Relaxed structures: P-3m1 MgCl2(0001) on F-43m AlP(110)

11 cells of MgCl2(0001) on 6 of AlP(110), with [5-4-10] along [1-1-1]; the film is strained by +4.2% and −2.3% in the plane and −0.4% along its normal. The learned potential PET-MAD placed the film on the substrate, for up to three pairs of terminations. DFT then relaxed up to 6 Å on each side of the interface, with the rest of the substrate held and the rest of the film rigid, and the same atoms of each slab alone.

The interface (60 Al, 88 Cl, 44 Mg and 60 P atoms), relaxed in r2SCAN+rVV10:
252
Lattice="7.7267 5.4636 0 -7.7267 10.9272 0 0 0 56" pbc="T T F"
P -0.005 1.223 7.433
P -3.868 6.686 7.433
P -0.005 6.686 7.433
P 3.858 6.686 7.433
P -3.868 12.15 7.433
P -0.005 12.15 7.433
Al 1.927 2.326 8.041
Al -1.936 7.79 8.041
Al 1.927 7.79 8.041
Al 5.791 7.79 8.041
Al -1.936 13.253 8.041
Al 1.927 13.253 8.041
Al -0.001 0.003 9.456
Al -3.864 5.466 9.456
Al -0.001 5.466 9.456
Al 3.862 5.466 9.456
Al -3.864 10.93 9.456
Al -0.001 10.93 9.456
P -1.934 4.099 9.55
P 1.93 4.099 9.55
P 5.793 4.099 9.55
P -5.797 9.562 9.55
P -1.934 9.562 9.55
P 1.93 9.562 9.55
P 0 1.342 11.449
P -3.863 6.806 11.449
P 0 6.806 11.449
P 3.863 6.806 11.449
P -3.863 12.269 11.449
P 0 12.269 11.449
Al 1.933 2.717 11.488
Al -1.93 8.181 11.488
Al 1.933 8.181 11.488
Al 5.796 8.181 11.488
Al -1.93 13.644 11.488
Al 1.933 13.644 11.488
Al 0 0 13.395
P -1.932 4.098 13.395
P 1.932 4.098 13.395
P 5.795 4.098 13.395
Al -3.863 5.464 13.395
Al 0 5.464 13.395
Al 3.863 5.464 13.395
P -5.795 9.561 13.395
P -1.932 9.561 13.395
P 1.932 9.561 13.395
Al -3.863 10.927 13.395
Al 0 10.927 13.395
P 0 1.366 15.327
Al -1.932 2.732 15.327
Al 1.932 2.732 15.327
P -3.863 6.83 15.327
P 0 6.83 15.327
P 3.863 6.83 15.327
Al -5.795 8.195 15.327
Al -1.932 8.195 15.327
Al 1.932 8.195 15.327
P -3.863 12.293 15.327
P 0 12.293 15.327
Al -1.932 13.659 15.327
Al 0 0 17.259
P -1.932 4.098 17.259
P 1.932 4.098 17.259
P 5.795 4.098 17.259
Al -3.863 5.464 17.259
Al 0 5.464 17.259
Al 3.863 5.464 17.259
P -5.795 9.561 17.259
P -1.932 9.561 17.259
P 1.932 9.561 17.259
Al -3.863 10.927 17.259
Al 0 10.927 17.259
P 0 1.366 19.191
Al -1.932 2.732 19.191
Al 1.932 2.732 19.191
P -3.863 6.83 19.191
P 0 6.83 19.191
P 3.863 6.83 19.191
Al -5.795 8.195 19.191
Al -1.932 8.195 19.191
Al 1.932 8.195 19.191
P -3.863 12.293 19.191
P 0 12.293 19.191
Al -1.932 13.659 19.191
P -1.934 4.073 21.144
P 1.932 4.073 21.143
Al 0 5.45 21.104
Al 3.866 5.451 21.106
P -5.796 9.537 21.142
P -1.933 9.539 21.136
P 1.931 9.537 21.142
Al -3.865 10.917 21.106
Al 0 10.917 21.106
Al 3.861 10.915 21.105
P -1.93 14.999 21.146
Al 0 16.38 21.108
P -0.002 1.375 23.05
P -3.867 6.833 23.048
P 0.001 6.835 23.044
P 3.866 6.835 23.048
P -3.864 12.303 23.048
Al -1.931 2.746 23.141
Al 1.93 2.744 23.138
Al -5.798 8.206 23.134
Al -1.934 8.201 23.119
Al 1.934 8.203 23.132
P -0.001 12.297 23.051
Al -1.932 13.671 23.143
Al 0.003 5.077 24.567
Al 3.863 5.074 24.57
Al -3.865 10.538 24.563
Al 0.003 10.527 24.562
Al 3.865 10.535 24.57
Al -0.008 16.007 24.573
P -1.934 9.408 25.139
P -1.927 3.958 25.168
P 1.933 3.955 25.163
P -5.801 9.425 25.15
P 1.936 9.407 25.16
P -1.935 14.883 25.169
Cl 0.227 3.596 28.445
Cl 3.756 4.594 28.435
Cl 7.285 5.575 28.422
Cl 0.922 7.076 28.445
Cl 4.433 8.062 28.442
Cl -4.65 12.012 28.438
Cl -2.589 6.098 28.474
Cl -5.348 8.543 28.546
Cl 1.63 10.579 28.533
Cl -1.131 13.001 28.481
Cl -1.862 9.57 28.574
Mg 0.956 1.618 29.786
Mg -1.865 4.092 29.792
Mg 1.646 5.09 29.795
Mg 5.161 6.089 29.793
Mg 2.351 8.562 29.815
Mg -3.251 13.534 29.787
Mg 0.26 14.524 29.826
Mg -1.158 7.57 29.858
Mg -3.962 10.058 29.891
Mg -0.453 11.057 29.919
Mg 3.059 12.044 29.905
Cl 2.369 3.109 31.146
Cl -1.15 2.108 31.153
Cl -0.448 5.575 31.175
Cl 3.058 6.575 31.165
Cl 0.279 9.045 31.225
Cl 3.783 10.038 31.195
Cl -6.082 10.587 31.189
Cl -2.575 11.59 31.229
Cl -1.851 15.042 31.154
Cl -3.244 8.066 31.255
Cl 0.949 12.566 31.255
Cl 0.337 3.644 34.275
Cl 3.849 4.637 34.275
Cl 7.362 5.631 34.275
Cl -2.473 6.127 34.275
Cl 1.04 7.121 34.275
Cl 4.552 8.114 34.275
Cl -5.282 8.611 34.275
Cl -1.77 9.604 34.275
Cl 1.742 10.598 34.275
Cl -4.58 12.088 34.275
Cl -1.068 13.081 34.275
Mg 1.044 1.664 35.633
Mg -1.765 4.147 35.633
Mg 1.747 5.141 35.633
Mg 5.259 6.134 35.633
Mg -4.575 6.631 35.633
Mg -1.063 7.624 35.633
Mg 2.449 8.617 35.633
Mg -3.873 10.107 35.633
Mg -0.36 11.101 35.633
Mg -3.17 13.584 35.633
Mg 0.342 14.578 35.633
Cl -1.057 2.168 36.986
Cl 2.455 3.161 36.986
Cl -0.355 5.645 36.986
Cl 3.157 6.638 36.986
Cl -3.164 8.128 36.986
Cl 0.348 9.121 36.986
Cl 3.86 10.115 36.986
Cl -5.974 10.611 36.986
Cl -2.462 11.605 36.986
Cl 1.05 12.598 36.986
Cl -1.76 15.082 36.986
Cl 0.337 3.644 40.096
Cl 3.849 4.637 40.096
Cl 7.362 5.631 40.096
Cl -2.473 6.127 40.096
Cl 1.04 7.121 40.096
Cl 4.552 8.114 40.096
Cl -5.282 8.611 40.096
Cl -1.77 9.604 40.096
Cl 1.742 10.598 40.096
Cl -4.58 12.088 40.096
Cl -1.068 13.081 40.096
Mg 1.044 1.664 41.454
Mg -1.765 4.147 41.454
Mg 1.747 5.141 41.454
Mg 5.259 6.134 41.454
Mg -4.575 6.631 41.454
Mg -1.063 7.624 41.454
Mg 2.449 8.617 41.454
Mg -3.873 10.107 41.454
Mg -0.36 11.101 41.454
Mg -3.17 13.584 41.454
Mg 0.342 14.578 41.454
Cl -1.057 2.168 42.808
Cl 2.455 3.161 42.808
Cl -0.355 5.645 42.808
Cl 3.157 6.638 42.808
Cl -3.164 8.128 42.808
Cl 0.348 9.121 42.808
Cl 3.86 10.115 42.808
Cl -5.974 10.611 42.808
Cl -2.462 11.605 42.808
Cl 1.05 12.598 42.808
Cl -1.76 15.082 42.808
Cl 0.429 3.684 45.876
Cl 3.941 4.678 45.876
Cl 7.453 5.671 45.876
Cl -2.381 6.168 45.876
Cl 1.131 7.161 45.876
Cl 4.643 8.155 45.876
Cl -5.191 8.651 45.876
Cl -1.679 9.645 45.876
Cl 1.833 10.638 45.876
Cl -4.489 12.128 45.876
Cl -0.976 13.121 45.876
Mg 1.14 1.703 47.23
Mg -1.67 4.186 47.23
Mg 1.843 5.179 47.23
Mg 5.355 6.173 47.23
Mg -4.479 6.67 47.23
Mg -0.967 7.663 47.23
Mg 2.545 8.656 47.23
Mg -3.777 10.146 47.23
Mg -0.265 11.14 47.23
Mg -3.074 13.623 47.23
Mg 0.438 14.617 47.23
Cl -0.963 2.208 48.591
Cl 2.549 3.201 48.591
Cl -0.26 5.685 48.591
Cl 3.252 6.678 48.591
Cl -3.07 8.168 48.591
Cl 0.442 9.162 48.591
Cl 3.954 10.155 48.591
Cl -5.88 10.652 48.591
Cl -2.368 11.645 48.591
Cl 1.145 12.639 48.591
Cl -1.665 15.122 48.591

The strained slab of P-3m1 MgCl2(0001) alone (88 Cl and 44 Mg atoms), relaxed in r2SCAN+rVV10:
132
Lattice="7.7267 5.4636 0 -7.7267 10.9272 0 0 0 33.6" pbc="T T F"
Cl 0.236 3.587 6.745
Cl 3.748 4.581 6.744
Cl 7.262 5.574 6.745
Cl -2.574 6.071 6.745
Cl 0.939 7.063 6.745
Cl 4.451 8.058 6.746
Cl -5.383 8.555 6.745
Cl -1.871 9.546 6.746
Cl 1.64 10.541 6.744
Cl -4.68 12.031 6.745
Cl -1.168 13.025 6.747
Mg 0.944 1.609 8.11
Mg -1.867 4.093 8.11
Mg 1.646 5.085 8.109
Mg 5.158 6.079 8.109
Mg -1.164 7.569 8.11
Mg 2.347 8.564 8.11
Mg -3.974 10.053 8.109
Mg -0.462 11.046 8.108
Mg 3.049 12.04 8.109
Mg -3.272 13.53 8.112
Mg 0.241 14.524 8.11
Cl -1.154 2.111 9.463
Cl 2.359 3.105 9.466
Cl -0.45 5.587 9.464
Cl 3.06 6.581 9.463
Cl -3.262 8.071 9.463
Cl 0.25 9.065 9.464
Cl 3.762 10.059 9.464
Cl -6.071 10.553 9.464
Cl -2.559 11.548 9.463
Cl 0.952 12.54 9.465
Cl -1.856 15.025 9.464
Cl 0.344 3.638 12.54
Cl 3.856 4.631 12.54
Cl 7.368 5.625 12.54
Cl -2.466 6.122 12.54
Cl 1.046 7.115 12.54
Cl 4.558 8.108 12.54
Cl -5.276 8.605 12.54
Cl -1.764 9.598 12.54
Cl 1.749 10.592 12.54
Cl -4.573 12.082 12.54
Cl -1.061 13.075 12.54
Mg 1.051 1.658 13.898
Mg -1.759 4.141 13.898
Mg 1.753 5.135 13.898
Mg 5.266 6.128 13.898
Mg -4.569 6.625 13.898
Mg -1.056 7.618 13.898
Mg 2.456 8.612 13.898
Mg -3.866 10.102 13.898
Mg -0.354 11.095 13.898
Mg -3.164 13.579 13.898
Mg 0.348 14.572 13.898
Cl -1.051 2.162 15.252
Cl 2.462 3.155 15.252
Cl -0.348 5.639 15.252
Cl 3.164 6.632 15.252
Cl -3.158 8.122 15.252
Cl 0.354 9.116 15.252
Cl 3.866 10.109 15.252
Cl -5.968 10.606 15.252
Cl -2.455 11.599 15.252
Cl 1.057 12.592 15.252
Cl -1.753 15.076 15.252
Cl 0.344 3.638 18.361
Cl 3.856 4.631 18.361
Cl 7.368 5.625 18.361
Cl -2.466 6.122 18.361
Cl 1.046 7.115 18.361
Cl 4.558 8.108 18.361
Cl -5.276 8.605 18.361
Cl -1.764 9.598 18.361
Cl 1.749 10.592 18.361
Cl -4.573 12.082 18.361
Cl -1.061 13.075 18.361
Mg 1.051 1.658 19.719
Mg -1.759 4.141 19.719
Mg 1.753 5.135 19.719
Mg 5.266 6.128 19.719
Mg -4.569 6.625 19.719
Mg -1.056 7.618 19.719
Mg 2.456 8.612 19.719
Mg -3.866 10.102 19.719
Mg -0.354 11.095 19.719
Mg -3.164 13.579 19.719
Mg 0.348 14.572 19.719
Cl -1.051 2.162 21.073
Cl 2.462 3.155 21.073
Cl -0.348 5.639 21.073
Cl 3.164 6.632 21.073
Cl -3.158 8.122 21.073
Cl 0.354 9.116 21.073
Cl 3.866 10.109 21.073
Cl -5.968 10.606 21.073
Cl -2.455 11.599 21.073
Cl 1.057 12.592 21.073
Cl -1.753 15.076 21.073
Cl 0.435 3.679 24.141
Cl 3.947 4.672 24.141
Cl 7.459 5.665 24.141
Cl -2.375 6.162 24.141
Cl 1.138 7.155 24.141
Cl 4.65 8.149 24.141
Cl -5.184 8.646 24.141
Cl -1.672 9.639 24.141
Cl 1.84 10.632 24.141
Cl -4.482 12.122 24.141
Cl -0.97 13.116 24.141
Mg 1.147 1.697 25.495
Mg -1.663 4.18 25.495
Mg 1.849 5.174 25.495
Mg 5.361 6.167 25.495
Mg -4.473 6.664 25.495
Mg -0.961 7.657 25.495
Mg 2.551 8.65 25.495
Mg -3.77 10.141 25.495
Mg -0.258 11.134 25.495
Mg -3.068 13.617 25.495
Mg 0.444 14.611 25.495
Cl -0.956 2.202 26.856
Cl 2.556 3.196 26.856
Cl -0.254 5.679 26.856
Cl 3.258 6.673 26.856
Cl -3.063 8.163 26.856
Cl 0.449 9.156 26.856
Cl 3.961 10.149 26.856
Cl -5.873 10.646 26.856
Cl -2.361 11.639 26.856
Cl 1.151 12.633 26.856
Cl -1.659 15.116 26.856
